Relaxed structures: In0.8125Al0.1875Sb/In0.9375Ga0.0625Sb on In0.9375Ga0.0625Sb(001)

Each layer is strained to the substrate's lattice, and an alloy is one quasirandom cell.

A superlattice of the two layers (Al5GaIn42Sb48), relaxed in r2SCAN:
96
Lattice="9.1938 0 0 0 9.1938 0 0 0 38.7219" pbc="T T T"
Al 4.613 4.613 0.797
In 9.175 4.61 0.804
In 4.614 9.181 0.802
In 9.172 9.18 0.842
Sb 2.387 4.599 2.304
Sb 2.316 0.001 2.421
Sb 6.805 4.683 2.382
Sb 6.872 9.106 2.497
In 2.337 2.337 3.991
In 6.86 2.331 3.987
In 2.331 6.86 3.995
Al 6.859 6.86 3.991
Sb 9.106 6.881 5.489
Sb 0.001 2.307 5.565
Sb 4.683 6.806 5.595
Sb 4.599 2.386 5.673
Al 4.612 4.614 7.171
In 9.182 4.614 7.169
In 4.61 9.175 7.172
In 9.179 9.172 7.168
Sb 2.388 4.608 8.693
Sb 6.808 4.597 8.716
Sb 6.885 0.001 8.821
Sb 2.307 9.186 8.797
In 2.335 2.335 10.398
In 6.861 2.335 10.403
In 2.335 6.861 10.393
In 6.86 6.86 10.398
Sb 9.186 2.315 11.994
Sb 0.001 6.877 11.969
Sb 4.608 2.389 12.106
Sb 4.597 6.806 12.083
Al 4.614 4.612 13.637
In 9.176 4.61 13.631
In 4.614 9.182 13.629
In 9.173 9.179 13.599
Sb 2.384 4.6 15.139
Sb 2.289 0.001 15.21
Sb 6.809 4.682 15.217
Sb 6.901 9.106 15.287
In 2.315 2.321 16.802
In 6.881 2.316 16.799
In 2.311 6.876 16.806
Al 6.88 6.876 16.801
Sb 9.106 6.875 18.331
Sb 0.001 2.315 18.408
Sb 4.598 2.299 18.444
Sb 4.684 6.895 18.364
In 4.612 4.618 20.047
In 9.179 4.615 20.031
In 4.611 9.173 20.037
In 9.179 9.174 19.997
Sb 2.288 9.186 21.645
Sb 6.906 0 21.669
Sb 2.294 4.604 21.661
Sb 6.9 4.596 21.686
In 2.295 2.294 23.306
In 6.899 2.294 23.309
In 2.294 6.899 23.295
In 6.9 6.899 23.302
Sb 0.001 6.897 24.93
Sb 4.596 6.898 24.922
Sb 4.608 2.296 24.952
Sb 9.183 2.297 24.96
In 4.618 4.615 26.575
In 9.173 4.614 26.579
In 4.618 9.176 26.578
In 9.173 9.176 26.582
Sb 2.299 0 28.175
Sb 2.299 4.597 28.176
Sb 6.896 4.691 28.26
Sb 6.895 9.1 28.259
In 2.297 2.297 29.801
In 6.897 2.297 29.798
In 2.297 6.897 29.803
Ga 6.896 6.897 29.8
Sb 4.691 6.897 31.338
Sb 9.099 6.902 31.346
Sb -0.001 2.291 31.43
Sb 4.598 2.297 31.421
In 4.614 4.618 33.014
In 9.176 4.618 33.016
In 4.614 9.173 33.02
In 9.175 9.172 33.047
Sb 2.299 4.609 34.635
Sb 6.879 0.001 34.693
Sb 6.895 4.597 34.665
Sb 2.314 9.183 34.663
In 2.318 2.311 36.3
In 6.877 2.311 36.311
In 2.318 6.883 36.298
In 6.876 6.883 36.306
Sb 9.187 2.289 37.924
Sb 0.001 6.905 37.9
Sb 4.605 2.387 37.992
Sb 4.596 6.808 37.969
